Relaxed point defects in Ge2SeS (P21/m)

Each is one defect in a periodic cell, named by the atoms that it adds and removes. Nearby atoms may have rearranged, and its site needn't be the most stable one. Unless it was free, the lattice is the bulk crystal's, which may come from another functional.

One interstitial H atom (Ge24HS12Se12, charge +1), loosely relaxed in r2SCAN+rVV10:
49
Lattice="-8.9981 3.7075 -0.0279 0 11.1226 0 4.6326 0 -10.7098" pbc="T T T"
Ge -1.617 2.646 -9.55
Ge 2.964 2.759 -9.475
Ge 2.957 6.417 -9.473
Ge -1.622 6.538 -9.534
Ge -1.477 10.147 -9.504
Ge 2.947 10.141 -9.512
S -0.083 4.61 -9.268
S -4.487 4.609 -9.154
S -4.441 8.313 -9.161
S -4.496 12.005 -9.164
S 0.044 8.287 -9.105
S 0.044 12.038 -9.131
H -0.122 4.619 -7.909
Se -2.219 2.778 -7.089
Se -2.222 6.452 -7.084
Se -2.228 10.193 -7.072
Se 2.24 10.183 -7.058
Se 2.329 2.747 -6.983
Se 2.34 6.505 -6.952
Ge -3.957 4.621 -6.803
Ge -3.902 8.337 -6.801
Ge -3.946 12.045 -6.797
Ge 0.567 12.07 -6.761
Ge 0.565 8.319 -6.74
Ge 1.038 4.638 -5.825
Ge -4.947 2.777 -3.994
Ge -0.441 2.772 -3.976
Ge -4.876 6.406 -4.031
Ge -0.46 6.5 -3.982
Ge -0.418 10.205 -4.023
Ge -4.841 10.284 -3.997
Se -2.145 4.636 -3.768
Se -6.648 4.643 -3.71
Se -6.523 8.362 -3.703
Se -2.135 8.363 -3.745
Se -6.63 12.05 -3.694
Se -2.125 12.071 -3.732
S -4.376 6.508 -1.681
S 0.082 10.226 -1.65
S -4.381 2.825 -1.645
S 0.071 2.823 -1.623
S 0.038 6.513 -1.635
S -4.37 10.228 -1.638
Ge -7.359 4.676 -1.265
Ge -2.798 4.685 -1.324
Ge -2.818 8.383 -1.278
Ge -7.447 8.404 -1.188
Ge -7.379 12.101 -1.247
Ge -2.831 12.112 -1.25

One interstitial H atom (Ge24HS12Se12, charge -1), loosely relaxed in r2SCAN+rVV10:
49
Lattice="-8.9981 3.7075 -0.0279 0 11.1226 0 4.6326 0 -10.7098" pbc="T T T"
Ge -1.252 2.73 -9.569
Ge -1.559 9.807 -9.575
Ge -1.535 6.715 -9.517
H -2.383 8.262 -9.452
Ge 2.822 6.398 -9.396
Ge 2.909 10.132 -9.418
Ge 2.668 2.683 -9.332
S -4.561 4.606 -9.158
S -4.521 11.984 -9.167
S 0.254 4.54 -9.065
S -4.717 8.256 -9.063
S 0.26 8.29 -9.1
S 0.236 12.043 -9.121
Se -2.183 2.745 -7.183
Se -2.261 6.496 -7.114
Se -2.257 10.121 -7.147
Ge -3.906 4.589 -6.878
Se 2.291 6.469 -6.914
Se 2.299 10.169 -6.936
Ge -3.891 12.039 -6.877
Se 2.299 2.696 -6.836
Ge -4.003 8.333 -6.773
Ge 0.54 12.014 -6.774
Ge 0.578 4.583 -6.726
Ge 0.602 8.329 -6.704
Ge -0.417 6.518 -4.051
Ge -4.909 2.81 -3.982
Ge -0.413 2.796 -4.032
Ge -4.902 6.487 -4.022
Ge -0.378 10.233 -3.995
Ge -4.892 10.253 -4.031
Se -2.121 4.667 -3.78
Se -6.599 8.381 -3.809
Se -2.101 8.389 -3.779
Se -6.601 12.091 -3.655
Se -2.105 12.077 -3.734
Se -6.599 4.66 -3.634
S 0.106 2.856 -1.673
S 0.094 6.528 -1.683
S -4.343 6.561 -1.681
S -4.334 10.235 -1.686
S -4.335 2.84 -1.64
S 0.106 10.237 -1.619
Ge -7.329 8.421 -1.409
Ge -2.772 4.734 -1.307
Ge -2.768 8.421 -1.32
Ge -2.794 12.112 -1.264
Ge -7.356 4.716 -1.174
Ge -7.353 12.107 -1.192

One interstitial H atom (Ge24HS12Se12, atomic moments summing to 0.6 μB), loosely relaxed in r2SCAN+rVV10:
49
Lattice="-8.9981 3.7075 -0.0279 0 11.1226 0 4.6326 0 -10.7098" pbc="T T T"
Ge -1.555 2.699 -9.592
Ge -1.577 6.499 -9.57
Ge 2.937 10.145 -9.486
Ge -1.485 10.168 -9.507
Ge 2.913 2.751 -9.41
S -0.039 4.626 -9.373
Ge 2.887 6.408 -9.396
S -4.503 4.612 -9.154
S -4.53 11.998 -9.151
S -4.51 8.321 -9.102
S 0.044 8.309 -9.115
S 0.065 12.048 -9.14
H 0.074 4.614 -7.882
Se -2.221 2.79 -7.12
Se -2.226 6.455 -7.099
Se -2.237 10.199 -7.074
Se 2.238 10.193 -7.038
Se 2.289 2.766 -6.939
Se 2.271 6.504 -6.899
Ge -3.952 4.631 -6.81
Ge -3.912 8.332 -6.774
Ge -3.931 12.072 -6.809
Ge 0.557 12.083 -6.761
Ge 0.542 8.354 -6.744
Ge 0.757 4.658 -6.064
Ge -4.931 2.78 -4.009
Ge -0.422 2.773 -3.976
Ge -4.88 6.442 -4.014
Ge -0.43 6.472 -3.992
Ge -4.822 10.226 -3.973
Ge -0.429 10.193 -4.005
Se -6.637 4.642 -3.714
Se -2.123 4.633 -3.734
Se -6.511 8.355 -3.664
Se -2.139 8.358 -3.731
Se -6.606 12.037 -3.714
Se -2.14 12.056 -3.732
S -4.391 2.809 -1.651
S -4.387 6.496 -1.652
S 0.111 2.828 -1.633
S 0.095 6.488 -1.647
S -4.368 10.228 -1.608
S 0.095 10.208 -1.64
Ge -7.349 4.669 -1.274
Ge -2.818 4.677 -1.268
Ge -2.825 8.375 -1.263
Ge -7.35 12.083 -1.279
Ge -2.827 12.112 -1.256
Ge -7.352 8.397 -1.244

One interstitial Cu atom (CuGe24S12Se12, charge +1), loosely relaxed in r2SCAN+rVV10:
49
Lattice="-8.9981 3.7075 -0.0279 0 11.1226 0 4.6326 0 -10.7098" pbc="T T T"
Ge -1.334 6.47 -9.902
Ge -1.41 10.127 -9.735
Ge -1.401 2.746 -9.577
Ge 2.817 6.465 -9.451
Ge 2.823 10.125 -9.452
Ge 2.782 2.672 -9.438
S 0.135 4.616 -9.189
S -4.667 8.299 -9.228
S -4.523 12.043 -9.224
S -4.6 4.585 -9.145
S 0.04 8.33 -9.149
S 0.099 12.004 -9.12
Se -2.335 6.461 -7.463
Se -2.334 10.169 -7.299
Se -2.234 2.77 -7.167
Se 2.156 2.779 -6.947
Se 2.418 6.39 -6.915
Cu -0.851 8.246 -6.931
Ge -4.041 8.303 -6.928
Se 2.41 10.257 -6.892
Ge -3.936 12.088 -6.86
Ge -3.956 4.619 -6.818
Ge 0.51 4.703 -6.774
Ge 0.509 11.993 -6.725
Ge 1.196 8.343 -5.892
Ge -4.912 2.843 -3.995
Ge -0.392 2.782 -4.038
Ge -4.999 6.492 -3.965
Ge -4.909 10.13 -3.993
Ge -0.44 10.204 -3.966
Ge -0.421 6.488 -3.945
Se -2.112 4.653 -3.806
Se -2.138 8.353 -3.809
Se -2.135 12.078 -3.828
Se -6.596 12.058 -3.652
Se -6.655 4.637 -3.599
Se -6.657 8.364 -3.572
S -4.363 2.811 -1.664
S -4.363 10.256 -1.669
S 0.024 2.796 -1.631
S -4.333 6.518 -1.648
S -0.065 10.246 -1.576
S -0.018 6.496 -1.54
Ge -2.776 4.682 -1.328
Ge -2.786 8.425 -1.327
Ge -2.771 12.125 -1.344
Ge -7.459 4.681 -1.159
Ge -7.457 8.373 -1.137
Ge -7.663 12.114 -0.903

One interstitial Cu atom (CuGe24S12Se12, charge +3), loosely relaxed in r2SCAN+rVV10:
49
Lattice="-8.9981 3.7075 -0.0279 0 11.1226 0 4.6326 0 -10.7098" pbc="T T T"
Ge -1.182 6.325 -10.184
Ge -1.162 10.318 -10.218
Ge -1.522 2.752 -9.564
Ge 2.954 6.42 -9.36
Ge 2.913 10.104 -9.36
Ge 2.922 2.687 -9.334
S 0.115 4.548 -9.213
S 0.023 8.318 -9.172
S 0.132 12.099 -9.222
S -4.532 4.598 -9.11
S -4.584 8.257 -9.092
S -4.503 11.984 -9.101
Cu -2.381 8.252 -8.719
Se -2.257 2.767 -7.101
Se -2.256 10.13 -7.069
Se -2.261 6.492 -6.999
Se 2.127 2.725 -6.905
Se 2.212 6.429 -6.932
Se 2.213 10.149 -6.916
Ge 0.436 4.648 -6.8
Ge -3.93 12.021 -6.75
Ge 0.426 11.959 -6.803
Ge -3.955 4.654 -6.721
Ge 0.536 8.308 -6.743
Ge -3.614 8.337 -5.898
Ge -4.897 2.811 -3.98
Ge -0.468 2.787 -4.021
Ge -0.416 6.435 -4.021
Ge -0.395 10.238 -3.999
Ge -5.018 6.494 -3.921
Ge -5.011 10.243 -3.939
Se -2.154 4.656 -3.698
Se -6.669 8.376 -3.654
Se -2.094 8.363 -3.682
Se -2.134 12.047 -3.721
Se -6.657 4.649 -3.642
Se -6.64 12.102 -3.637
S -4.337 2.846 -1.625
S 0.043 2.811 -1.629
S 0.037 6.525 -1.634
S 0.053 10.2 -1.59
S -4.339 6.556 -1.528
S -4.296 10.283 -1.544
Ge -7.45 8.388 -1.257
Ge -7.442 4.681 -1.235
Ge -2.725 4.653 -1.218
Ge -2.725 8.448 -1.166
Ge -7.421 12.083 -1.234
Ge -2.707 12.253 -1.234

One interstitial Cu atom (CuGe24S12Se12, charge -1), loosely relaxed in r2SCAN+rVV10:
49
Lattice="-8.9981 3.7075 -0.0279 0 11.1226 0 4.6326 0 -10.7098" pbc="T T T"
Cu -1.022 7.228 -10.698
Ge -1.247 10.28 -9.593
Ge -1.587 2.964 -9.451
Ge -1.969 5.504 -9.49
Ge 2.861 6.425 -9.399
Ge 2.77 2.7 -9.306
Ge 2.718 10.139 -9.339
S -4.569 8.295 -9.153
S 0.228 8.457 -9.236
S 0.298 4.482 -9.055
S -4.577 12.029 -9.132
S 0.292 12.028 -9.038
S -4.687 4.592 -8.944
Se -2.174 10.183 -7.201
Se -2.299 6.394 -7.109
Se -2.267 2.79 -7.041
Se 2.24 6.492 -6.936
Ge -3.9 8.353 -6.888
Se 2.321 2.758 -6.815
Ge 0.448 8.295 -6.843
Se 2.248 10.08 -6.847
Ge -3.91 12.004 -6.849
Ge 0.582 4.606 -6.714
Ge 0.589 12.002 -6.703
Ge -4.01 4.626 -6.624
Ge -0.464 2.873 -4.074
Ge -4.943 2.829 -3.954
Ge -4.954 6.612 -4.02
Ge -0.377 6.563 -3.976
Ge -0.427 10.285 -4.034
Ge -4.944 10.292 -3.929
Se -2.138 4.747 -3.758
Se -2.117 8.428 -3.823
Se -2.156 12.145 -3.79
Se -6.622 4.73 -3.719
Se -6.639 8.43 -3.597
Se -6.641 12.13 -3.557
S -0.006 2.884 -1.657
S -4.255 6.649 -1.677
S -0.012 10.304 -1.65
S -4.363 2.915 -1.628
S 0.04 6.55 -1.579
S -4.285 10.305 -1.62
Ge -7.441 4.782 -1.329
Ge -2.76 4.752 -1.274
Ge -2.628 8.532 -1.342
Ge -2.755 12.215 -1.296
Ge -7.431 8.352 -1.167
Ge -7.456 12.178 -1.095

One interstitial Cu atom (CuGe24S12Se12, atomic moments summing to 0.6 μB), loosely relaxed in r2SCAN+rVV10:
49
Lattice="-8.9981 3.7075 -0.0279 0 11.1226 0 4.6326 0 -10.7098" pbc="T T T"
Ge -1.396 10.261 -9.552
Ge -1.482 2.784 -9.434
Ge -1.89 5.715 -9.436
Ge 2.883 6.439 -9.427
Ge 2.825 10.147 -9.39
Ge 2.863 2.733 -9.348
S 0.195 8.546 -9.209
S -4.534 8.319 -9.13
S -4.552 12.042 -9.136
S 0.163 4.509 -9.017
S -4.604 4.619 -8.998
S 0.124 12.092 -9.041
Se -2.261 6.456 -7.054
Se -2.229 10.205 -7.133
Se -2.27 2.791 -7.02
Se 2.232 6.517 -6.968
Se 2.294 2.778 -6.872
Se 2.232 10.162 -6.917
Ge 0.466 8.341 -6.825
Ge -3.932 8.368 -6.83
Ge -3.95 12.037 -6.813
Ge -3.977 4.645 -6.657
Ge 0.583 4.631 -6.659
Ge 0.563 12.053 -6.678
Ge -0.474 2.834 -4.057
Ge -4.938 2.807 -3.962
Ge -0.381 6.522 -3.975
Ge -4.967 6.562 -4.039
Ge -0.42 10.248 -4.019
Ge -4.922 10.268 -3.949
Se -2.101 8.384 -3.774
Se -2.149 12.102 -3.758
Se -6.633 4.689 -3.72
Se -2.141 4.718 -3.732
Se -6.646 8.408 -3.689
Se -6.632 12.098 -3.596
S 0.03 2.846 -1.654
S -4.293 6.607 -1.679
S -4.375 2.872 -1.622
S 0.095 6.502 -1.57
S -4.326 10.28 -1.623
S 0.03 10.27 -1.638
Ge -7.412 4.703 -1.302
Ge -2.783 4.705 -1.259
Ge -7.424 8.346 -1.299
Ge -2.7 8.493 -1.319
Ge -2.776 12.172 -1.278
Ge -7.397 12.148 -1.138
Cu -5.636 7.413 -0.044

One interstitial Cu atom (CuGe24S12Se12, charge +2, atomic moments summing to 0.7 μB), loosely relaxed in r2SCAN+rVV10:
49
Lattice="-8.9981 3.7075 -0.0279 0 11.1226 0 4.6326 0 -10.7098" pbc="T T T"
Ge -1.281 6.316 -10.109
Ge -1.25 10.308 -10.115
Ge -1.578 2.742 -9.466
Ge 3.02 6.448 -9.461
Ge 2.999 2.723 -9.435
Ge 3.017 10.13 -9.4
S 0.06 4.546 -9.188
S -4.516 8.3 -9.171
S -0.012 8.334 -9.181
S 0.075 12.097 -9.181
S -4.447 4.614 -9.116
S -4.422 12.003 -9.087
Cu -2.345 8.311 -8.597
Se -2.248 2.78 -7.006
Se 2.205 2.781 -6.988
Se 2.235 6.451 -7.042
Se 2.228 10.168 -6.991
Se -2.234 6.489 -6.941
Se -2.213 10.168 -6.943
Ge 0.495 4.668 -6.811
Ge 0.55 8.321 -6.78
Ge 0.511 12.03 -6.781
Ge -3.963 4.674 -6.727
Ge -3.94 12.025 -6.713
Ge -3.592 8.34 -5.865
Ge -4.888 2.775 -4.014
Ge -0.512 2.77 -4.028
Ge -0.452 6.429 -4.04
Ge -0.43 10.22 -4.007
Ge -5.017 6.486 -3.937
Ge -5.006 10.217 -3.925
Se -6.65 4.628 -3.734
Se -2.182 4.648 -3.654
Se -6.685 8.361 -3.7
Se -2.167 12.028 -3.665
Se -6.644 12.081 -3.695
Se -2.111 8.348 -3.621
S 0.045 2.787 -1.662
S 0.046 6.522 -1.674
S -4.383 2.82 -1.64
S 0.061 10.212 -1.613
S -4.386 6.516 -1.52
S -4.35 10.248 -1.524
Ge -7.412 4.664 -1.324
Ge -7.439 8.377 -1.291
Ge -7.401 12.082 -1.28
Ge -2.796 4.622 -1.177
Ge -2.784 12.206 -1.179
Ge -2.803 8.395 -1.095

One interstitial B atom (BGe24S12Se12, charge +3), loosely relaxed in r2SCAN+rVV10:
49
Lattice="-8.9981 3.7075 -0.0279 0 11.1226 0 4.6326 0 -10.7098" pbc="T T T"
Ge -1.241 6.325 -10.397
Ge -1.226 10.344 -10.395
Ge -1.437 2.769 -9.595
Ge 3.015 2.723 -9.446
Ge 3.213 6.392 -9.411
Ge 2.955 10.058 -9.413
S 0.107 4.621 -9.269
S -4.103 8.282 -9.293
S 0.158 12.046 -9.289
S -4.497 4.568 -9.215
S -4.338 12.017 -9.184
S -0.741 8.33 -9.094
B -2.468 8.33 -8.24
Se -2.182 2.795 -7.145
Se 2.228 2.758 -7.001
Se 2.485 6.361 -6.963
Se -2.372 6.675 -6.958
Ge -3.995 4.618 -6.855
Ge 0.564 4.705 -6.87
Se -2.346 9.953 -6.914
Se 2.36 10.184 -6.938
Ge 0.519 11.975 -6.871
Ge -3.898 12.075 -6.84
Ge 1.033 8.247 -6.009
Ge -3.81 8.314 -5.609
Ge -0.489 2.791 -4.104
Ge -4.885 2.879 -3.996
Ge -0.395 6.406 -4.01
Ge -0.471 10.27 -4.048
Ge -5.058 10.145 -3.86
Se -2.178 4.684 -3.798
Ge -5.13 6.489 -3.848
Se -2.224 12.075 -3.83
Se -2.1 8.327 -3.687
Se -6.612 12.119 -3.673
Se -6.724 4.623 -3.618
Se -6.766 8.364 -3.587
S -4.316 2.839 -1.657
S -0.079 2.806 -1.668
S -0.044 6.55 -1.613
S -0.205 10.203 -1.63
S -4.298 6.561 -1.503
S -4.27 10.207 -1.534
Ge -2.692 4.616 -1.269
Ge -2.661 12.237 -1.308
Ge -7.605 4.635 -1.183
Ge -2.621 8.404 -1.175
Ge -7.594 12.157 -1.164
Ge -7.558 8.355 -1.12

One interstitial B atom (BGe24S12Se12, charge +1), relaxed in r2SCAN+rVV10:
49
Lattice="-8.9981 3.7075 -0.0279 0 11.1226 0 4.6326 0 -10.7098" pbc="T T T"
Ge -1.13 6.416 -9.886
Ge -1.308 2.662 -9.581
Ge 3.002 6.528 -9.461
Ge 2.466 2.498 -9.418
S -4.723 8.125 -9.363
Ge -1.835 9.605 -9.365
Ge 2.899 10.067 -9.399
S -4.677 4.585 -9.217
S 0.225 4.571 -9.181
S 0.197 8.263 -9.137
S -4.41 12.011 -9.098
S 0.3 12.088 -9.133
B -3.083 8.012 -8.687
Se -2.441 6.663 -7.349
Se -2.206 2.89 -7.193
Se 2.433 6.438 -6.998
Se 2.314 2.805 -6.875
Ge -4.042 4.694 -6.934
Se 2.266 10.178 -6.928
Se -2.18 10.269 -6.856
Ge 0.62 4.682 -6.8
Ge 0.548 12.082 -6.765
Ge -3.865 12.163 -6.752
Ge 0.672 8.246 -6.731
Ge -3.621 8.578 -5.642
Ge -0.429 2.814 -4.076
Ge -4.903 2.813 -4.02
Ge -0.345 6.451 -4.03
Ge -0.294 10.297 -3.992
Ge -4.982 6.494 -3.94
Ge -4.963 10.205 -3.866
Se -2.141 4.698 -3.819
Se -6.644 4.657 -3.676
Se -6.662 8.373 -3.666
Se -2.009 8.392 -3.673
Se -6.588 12.075 -3.664
Se -2.098 12.07 -3.735
S -4.327 2.85 -1.677
S 0.062 2.829 -1.694
S 0.058 6.554 -1.653
S -4.365 6.545 -1.576
S 0.105 10.222 -1.599
S -4.363 10.255 -1.601
Ge -2.724 4.683 -1.327
Ge -2.772 12.158 -1.289
Ge -7.409 4.694 -1.227
Ge -7.451 8.414 -1.242
Ge -2.845 8.449 -1.152
Ge -7.326 12.099 -1.154

One interstitial Li atom (Ge24LiS12Se12, charge +1), relaxed in r2SCAN+rVV10:
49
Lattice="-8.9981 3.7075 -0.0279 0 11.1226 0 4.6326 0 -10.7098" pbc="T T T"
Ge -1.389 6.495 -9.783
Ge -1.414 10.104 -9.728
Ge -1.392 2.754 -9.577
Ge 2.769 2.681 -9.47
Ge 2.799 6.437 -9.472
Ge 2.793 10.139 -9.476
S -4.548 12.049 -9.252
S -4.626 4.577 -9.203
S 0.131 4.632 -9.178
S -4.658 8.287 -9.247
S -0.007 8.333 -9.098
S 0.1 11.998 -9.144
Se -2.353 6.424 -7.367
Se -2.386 10.205 -7.327
Se -2.244 2.779 -7.181
Se 2.152 2.767 -6.972
Ge -4.019 4.596 -6.865
Se 2.414 6.394 -6.933
Ge -4.07 8.305 -6.939
Se 2.412 10.268 -6.903
Ge -3.952 12.104 -6.891
Ge 0.519 4.7 -6.776
Li -0.978 8.306 -6.793
Ge 0.499 11.995 -6.754
Ge 1.26 8.355 -5.792
Ge -0.376 2.781 -4.033
Ge -4.865 2.868 -4
Ge -4.992 6.491 -3.98
Ge -4.89 10.099 -4.029
Ge -0.403 10.209 -3.953
Ge -0.378 6.477 -3.932
Se -2.086 4.661 -3.808
Se -2.096 8.344 -3.841
Se -2.117 12.068 -3.839
Se -6.641 4.633 -3.614
Se -6.663 8.358 -3.596
Se -6.509 12.064 -3.638
S -4.333 2.814 -1.666
S -4.332 6.518 -1.668
S -4.349 10.242 -1.71
S 0.038 2.79 -1.635
S -0.045 10.246 -1.575
S -0.013 6.496 -1.535
Ge -2.792 8.411 -1.356
Ge -2.752 12.111 -1.357
Ge -2.764 4.69 -1.33
Ge -7.439 4.674 -1.164
Ge -7.442 8.372 -1.147
Ge -7.693 12.107 -0.789

One interstitial Li atom (Ge24LiS12Se12, charge -1), relaxed in r2SCAN+rVV10:
49
Lattice="-8.9981 3.7075 -0.0279 0 11.1226 0 4.6326 0 -10.7098" pbc="T T T"
Li -0.174 6.536 -10.227
Ge -1.241 10.275 -9.677
Ge -1.665 3.288 -9.557
Ge -2.684 5.645 -9.518
Ge 2.854 6.556 -9.456
Ge 2.562 10.102 -9.396
Ge 2.471 2.748 -9.342
S -4.698 8.311 -9.188
S -4.632 12.094 -9.163
S 0.338 4.527 -9.131
S 0.292 8.515 -9.128
S 0.257 12.056 -9.123
S -4.754 4.742 -8.872
Se -2.238 10.234 -7.298
Se -2.27 6.545 -7.196
Se -2.263 2.856 -7.126
Se 2.272 6.513 -6.964
Ge -3.92 8.42 -6.877
Se 2.336 10.232 -6.878
Ge -3.924 12.094 -6.872
Se 2.226 2.829 -6.835
Ge 0.515 4.708 -6.776
Ge 0.575 8.399 -6.751
Ge 0.527 12.049 -6.775
Ge -3.927 4.7 -6.523
Ge -5.041 6.671 -4.066
Ge -0.411 10.261 -4.084
Ge -4.899 2.757 -3.993
Ge -0.302 2.89 -4.006
Ge -4.998 10.163 -3.958
Ge -0.246 6.586 -3.862
Se -2.099 8.405 -3.879
Se -2.076 12.163 -3.865
Se -6.603 4.676 -3.817
Se -2.006 4.735 -3.841
Se -6.617 12.089 -3.58
Se -6.62 8.386 -3.295
S -4.176 6.533 -1.771
S -4.298 2.889 -1.708
S -4.271 10.296 -1.672
S 0.026 10.274 -1.696
S -0.004 2.739 -1.574
Ge -7.437 4.641 -1.478
S -0.031 6.638 -1.521
Ge -2.652 4.695 -1.416
Ge -2.648 8.469 -1.433
Ge -2.709 12.168 -1.387
Ge -7.468 12.086 -1.134
Ge -7.638 7.987 -0.255

One interstitial Li atom (Ge24LiS12Se12, atomic moments summing to 0.6 μB), relaxed in r2SCAN+rVV10:
49
Lattice="-8.9981 3.7075 -0.0279 0 11.1226 0 4.6326 0 -10.7098" pbc="T T T"
Li -0.088 6.53 -10.105
Ge -2.504 5.536 -9.57
Ge -1.322 10.243 -9.572
Ge -1.475 2.998 -9.448
Ge 2.843 6.447 -9.366
Ge 2.625 10.033 -9.392
Ge 2.73 2.827 -9.308
S -4.633 12.032 -9.166
S -4.605 8.351 -9.143
S 0.297 8.569 -9.066
S 0.136 12.083 -9.06
S 0.348 4.474 -9.007
S -4.608 4.707 -8.951
Se -2.227 6.527 -7.164
Se -2.264 10.212 -7.203
Se -2.262 2.791 -7.069
Se 2.278 6.533 -6.889
Se 2.358 10.252 -6.878
Ge -3.969 12.058 -6.854
Se 2.305 2.779 -6.81
Ge -3.941 8.368 -6.836
Ge 0.594 4.662 -6.666
Ge 0.593 8.428 -6.691
Ge 0.563 12.061 -6.698
Ge -3.887 4.702 -6.576
Ge -0.475 2.834 -4.154
Ge -0.483 10.261 -4.12
Ge -4.922 2.814 -3.95
Ge -5.005 6.59 -4.035
Ge -0.361 6.56 -4.012
Se -2.118 4.738 -3.854
Ge -4.949 10.264 -3.936
Se -2.144 8.386 -3.834
Se -2.196 12.122 -3.843
Se -6.647 4.687 -3.735
Se -6.663 8.427 -3.564
Se -6.627 12.128 -3.563
S -0.043 2.869 -1.753
S -4.278 6.577 -1.708
S -0.057 10.264 -1.72
S -4.339 2.903 -1.639
S 0.031 6.559 -1.596
S -4.314 10.295 -1.632
Ge -7.577 4.717 -1.431
Ge -2.715 4.726 -1.394
Ge -2.72 8.487 -1.383
Ge -2.734 12.194 -1.335
Ge -7.463 8.39 -1.128
Ge -7.474 12.174 -1.134

One interstitial N atom (Ge24NS12Se12, charge -1), loosely relaxed in r2SCAN+rVV10:
49
Lattice="-8.9981 3.7075 -0.0279 0 11.1226 0 4.6326 0 -10.7098" pbc="T T T"
Ge -1.422 6.692 -10.021
Ge -1.471 9.909 -10.018
Ge -1.158 2.669 -9.415
Ge 2.725 6.36 -9.322
Ge 2.809 10.146 -9.294
Ge 2.622 2.692 -9.216
S -4.61 11.993 -9.154
S -4.603 4.563 -9.081
S 0.231 8.353 -9.147
S 0.335 4.458 -8.984
S -4.777 8.279 -9.026
S 0.298 12.027 -8.938
Se -2.262 6.509 -7.395
Se -2.234 10.12 -7.431
Se -2.204 2.73 -7.099
Ge -3.859 11.937 -6.899
Ge -3.881 4.675 -6.849
Se 2.218 6.5 -6.837
Ge -3.894 8.336 -6.815
Ge 0.458 8.339 -6.765
Se 2.293 10.116 -6.797
Se 2.401 2.708 -6.693
Ge 0.62 4.552 -6.671
Ge 0.625 12.017 -6.617
Ge -0.562 2.789 -4.334
Ge -0.44 6.538 -4.144
Se -2.186 4.711 -3.872
Ge -4.866 6.449 -3.895
Ge -0.337 10.242 -3.937
Ge -4.924 2.779 -3.82
Se -2.091 8.411 -3.81
Ge -4.883 10.336 -3.837
Se -2.166 12.035 -3.806
Se -6.562 8.385 -3.64
Se -6.577 4.665 -3.452
Se -6.589 12.087 -3.279
S -0.062 2.807 -1.749
S -0.005 6.506 -1.641
S -4.211 6.564 -1.602
Ge -7.75 8.349 -1.564
S -4.228 2.857 -1.542
S -4.194 10.224 -1.548
S -0.037 10.296 -1.533
Ge -2.635 4.73 -1.319
Ge -2.609 8.423 -1.302
Ge -2.637 12.147 -1.26
Ge -7.506 4.711 -1.033
Ge -7.457 12.139 -0.751
N -6.764 8.293 -0.082

One interstitial N atom (Ge24NS12Se12, charge +1), loosely relaxed in r2SCAN+rVV10:
49
Lattice="-8.9981 3.7075 -0.0279 0 11.1226 0 4.6326 0 -10.7098" pbc="T T T"
S 0.137 4.009 -9.785
Ge 3.096 2.796 -9.665
Ge -1.767 13.562 -9.675
Ge 3.058 10.181 -9.558
Ge 2.992 6.454 -9.415
Ge -1.703 10.025 -9.378
S -4.399 4.638 -9.175
Ge -1.415 6.413 -9.238
S -0.148 11.88 -9.22
S -4.431 12.022 -9.092
S -4.423 8.372 -9.036
S -0.01 8.378 -9.031
N 0.044 5.182 -8.651
Se 2.136 2.867 -7.255
Se -2.11 2.86 -7.159
Se 2.24 10.324 -7.122
Ge 0.641 4.824 -6.858
Se -2.265 6.544 -6.863
Se 2.331 6.64 -6.949
Se -2.237 10.211 -6.893
Ge 0.467 12.139 -6.904
Ge -3.926 4.644 -6.806
Ge 0.583 8.493 -6.728
Ge -3.843 12.143 -6.705
Ge -3.987 8.376 -6.641
Ge -4.977 13.892 -4.145
Ge -4.939 6.451 -4.049
Ge -4.918 10.19 -4.047
Ge -0.447 6.432 -3.912
Ge -0.41 10.143 -3.919
Ge -0.35 2.745 -3.814
Se -6.669 4.63 -3.79
Se -6.617 8.328 -3.793
Se -6.661 12.025 -3.759
Se -2.13 8.31 -3.625
Se -2.042 12.034 -3.549
Se -2.073 4.577 -3.437
S -4.466 2.714 -1.77
S -4.51 6.52 -1.657
S -4.428 10.199 -1.662
S 0.182 6.481 -1.602
S 0.142 10.153 -1.601
S 0.28 2.792 -1.514
Ge -7.196 4.597 -1.273
Ge -7.172 8.401 -1.298
Ge -7.309 12.056 -1.304
Ge -2.902 8.37 -1.208
Ge -2.928 12.069 -1.168
Ge -3.131 4.646 -1.104

One interstitial N atom (Ge24NS12Se12, atomic moments summing to 0.7 μB), relaxed in r2SCAN+rVV10:
49
Lattice="-8.9981 3.7075 -0.0279 0 11.1226 0 4.6326 0 -10.7098" pbc="T T T"
S 0.126 4.022 -9.776
Ge -1.71 2.457 -9.652
Ge 3.039 2.77 -9.615
Ge 3.044 10.186 -9.531
Ge 2.964 6.471 -9.411
Ge -1.657 10.032 -9.392
S -4.406 4.632 -9.153
Ge -1.391 6.407 -9.237
S -0.105 11.871 -9.171
S -4.46 8.363 -9.074
S -4.442 12.026 -9.12
S 0.015 8.377 -9.015
N 0.025 5.194 -8.617
Se 2.138 2.861 -7.201
Se -2.121 2.86 -7.14
Se 2.262 10.303 -7.084
Se -2.291 6.573 -6.875
Se 2.353 6.613 -6.934
Se -2.276 10.199 -6.919
Ge -3.921 4.656 -6.79
Ge 0.597 4.826 -6.805
Ge 0.487 12.116 -6.844
Ge -4.035 8.382 -6.688
Ge 0.613 8.457 -6.702
Ge -3.871 12.151 -6.742
Ge -4.921 13.874 -4.103
Ge -4.914 6.453 -4.009
Ge -4.902 10.176 -4.014
Ge -0.39 2.782 -3.921
Ge -0.445 6.438 -3.949
Ge -0.416 10.144 -3.947
Se -6.627 4.613 -3.784
Se -6.601 8.328 -3.755
Se -6.623 12.027 -3.758
Se -2.11 4.603 -3.578
Se -2.134 8.314 -3.639
Se -2.064 12.038 -3.623
S -4.414 2.724 -1.736
S 0.188 2.778 -1.589
S -4.468 6.524 -1.63
S 0.132 6.47 -1.604
S -4.413 10.194 -1.64
S 0.127 10.172 -1.619
Ge -7.248 4.633 -1.294
Ge -7.262 8.37 -1.283
Ge -7.327 12.054 -1.308
Ge -2.87 8.368 -1.213
Ge -2.88 12.062 -1.218
Ge -3.009 4.665 -1.099
